Relaxed structures: P63/m LaBr3(10-10) on P63/mmc MoTe2(0001)

2 cells of LaBr3(10-10) on 7 of MoTe2(0001), with [0001] along [5-4-10]; the film is strained by +3.9% and +1.9% in the plane and −3.0% along its normal. The learned potential PET-MAD placed the film on the substrate, for up to three pairs of terminations. DFT then relaxed up to 6 Å on each side of the interface, with the rest of the substrate held and the rest of the film rigid, and the same atoms of each slab alone.

The interface (36 Br, 12 La, 28 Mo and 56 Te atoms), relaxed in r2SCAN+rVV10:
132
Lattice="-1.7729 9.2123 0 -7.0916 -6.1415 0 0 0 60.48" pbc="T T F"
Te -7.097 -2.047 6.888
Te -3.551 -2.047 6.888
Te -5.324 1.024 6.888
Te -1.778 1.024 6.888
Te -7.097 4.094 6.888
Te -3.551 4.094 6.888
Te -1.778 7.165 6.888
Mo -7.099 -4.094 8.678
Mo -5.326 -1.023 8.678
Mo -1.78 -1.023 8.678
Mo -7.099 2.048 8.678
Mo -3.553 2.048 8.678
Mo -5.326 5.119 8.678
Mo -1.78 5.119 8.678
Te -7.098 -2.047 10.472
Te -3.552 -2.047 10.472
Te -5.325 1.023 10.472
Te -1.779 1.023 10.472
Te -7.098 4.094 10.472
Te -3.552 4.094 10.472
Te -1.779 7.165 10.472
Te -7.092 -4.094 13.95
Te -5.319 -1.024 13.95
Te -1.773 -1.024 13.95
Te -7.092 2.047 13.95
Te -3.546 2.047 13.95
Te -5.319 5.118 13.95
Te -1.773 5.118 13.95
Mo -7.092 -2.047 15.745
Mo -3.546 -2.047 15.745
Mo -5.319 1.024 15.745
Mo -1.773 1.024 15.745
Mo -7.092 4.094 15.745
Mo -3.546 4.094 15.745
Mo -1.773 7.165 15.745
Te -7.092 -4.094 17.54
Te -5.319 -1.024 17.54
Te -1.773 -1.024 17.54
Te -7.092 2.047 17.54
Te -3.546 2.047 17.54
Te -5.319 5.118 17.54
Te -1.773 5.118 17.54
Te -7.092 -2.047 21.069
Te -3.546 -2.047 21.069
Te -5.319 1.024 21.069
Te -1.773 1.024 21.069
Te -7.092 4.094 21.069
Te -3.546 4.094 21.069
Te -1.773 7.165 21.069
Mo -7.092 -4.094 22.865
Mo -5.319 -1.024 22.865
Mo -1.773 -1.024 22.865
Mo -7.092 2.047 22.865
Mo -3.546 2.047 22.865
Mo -5.319 5.118 22.865
Mo -1.773 5.118 22.865
Te -7.092 -2.047 24.66
Te -3.546 -2.047 24.66
Te -5.319 1.024 24.66
Te -1.773 1.024 24.66
Te -7.092 4.094 24.66
Te -3.546 4.094 24.66
Te -1.773 7.165 24.66
Te -7.083 -4.089 28.116
Te -5.322 -1.023 28.117
Te -1.777 -1.019 28.121
Te -7.091 2.041 28.114
Te -3.55 2.057 28.117
Te -5.307 5.122 28.113
Te -1.771 5.122 28.129
Mo -7.085 -2.045 29.918
Mo -3.558 -2.049 29.911
Mo -5.319 1.02 29.91
Mo -1.777 1.037 29.902
Mo -7.073 4.089 29.898
Mo -3.548 4.098 29.92
Mo -1.774 7.173 29.918
Te -7.067 -4.11 31.681
Te -5.321 -1.02 31.717
Te -1.793 -1.002 31.681
Te -3.552 2.047 31.706
Te -7.084 2.053 31.702
Te -5.319 5.121 31.714
Te -1.77 5.126 31.705
Br -1.48 2.822 34.905
Br -2.267 7.395 34.889
Br -5.414 -2.749 36.123
Br -6.268 1.88 36.142
La -7.127 -5.452 36.575
La -8.008 -0.852 36.571
Br -3.08 0.081 36.705
Br -3.977 4.719 36.722
Br -1.292 2.828 38.487
Br -2.172 7.444 38.481
La -3.528 -2.378 38.588
La -4.412 2.23 38.587
Br -6.041 -0.479 38.871
Br -6.935 4.135 38.875
Br -2.803 0.153 40.279
Br -3.689 4.759 40.279
Br -4.748 -2.62 41.447
Br -5.635 1.986 41.447
Br -2.371 2.627 42.87
Br -3.257 7.233 42.87
La -3.996 -0.082 43.133
La -4.882 4.524 43.133
Br -6.227 -5.291 43.413
Br -7.113 -0.685 43.413
Br -4.434 -2.553 45.01
Br -5.32 2.054 45.01
La -7.547 -3.154 45.294
La -8.434 1.452 45.294
Br -2.086 0.281 45.559
Br -2.972 4.887 45.559
Br -6.792 -0.615 46.979
Br -7.678 3.992 46.979
Br -1.646 2.754 48.147
Br -2.532 7.36 48.147
Br -5.493 -2.761 49.572
Br -6.38 1.845 49.572
La -7.12 -5.464 49.827
La -8.007 -0.858 49.827
Br -3.142 0.082 50.025
Br -4.028 4.688 50.025
Br -1.371 2.811 51.703
Br -2.258 7.417 51.703
La -3.527 -2.377 51.919
La -4.414 2.229 51.919
Br -6.134 -0.496 52.255
Br -7.02 4.11 52.255
Br -3.092 0.099 53.676
Br -3.979 4.705 53.676

The strained slab of P63/m LaBr3(10-10) alone (36 Br and 12 La atoms), relaxed in r2SCAN+rVV10:
48
Lattice="-1.7729 9.2123 0 -7.0916 -6.1415 0 0 0 32" pbc="T T F"
Br -1.364 2.814 6.538
Br -2.251 7.426 6.539
Br -5.413 -2.735 7.963
Br -6.298 1.87 7.96
La -7.141 -5.455 8.294
La -8.027 -0.847 8.297
Br -3.088 0.098 8.508
Br -3.972 4.706 8.504
Br -1.316 2.83 10.192
Br -2.203 7.438 10.19
La -3.544 -2.376 10.386
La -4.428 2.23 10.385
Br -6.054 -0.473 10.643
Br -6.943 4.134 10.64
Br -2.809 0.157 12.064
Br -3.696 4.763 12.064
Br -4.755 -2.616 13.231
Br -5.641 1.99 13.231
Br -2.377 2.631 14.655
Br -3.264 7.237 14.655
La -4.002 -0.079 14.918
La -4.889 4.528 14.918
Br -6.233 -5.287 15.197
Br -7.12 -0.681 15.197
Br -4.44 -2.549 16.795
Br -5.327 2.057 16.795
La -7.554 -3.151 17.079
La -8.44 1.456 17.079
Br -2.092 0.285 17.344
Br -2.979 4.891 17.344
Br -6.798 -0.611 18.764
Br -7.685 3.995 18.764
Br -1.652 2.758 19.931
Br -2.539 7.364 19.931
Br -5.5 -2.757 21.357
Br -6.386 1.849 21.357
La -7.127 -5.46 21.612
La -8.013 -0.854 21.612
Br -3.148 0.086 21.81
Br -4.035 4.692 21.81
Br -1.378 2.815 23.488
Br -2.264 7.421 23.488
La -3.534 -2.373 23.703
La -4.42 2.233 23.703
Br -6.14 -0.492 24.04
Br -7.027 4.114 24.04
Br -3.099 0.103 25.462
Br -3.985 4.709 25.462
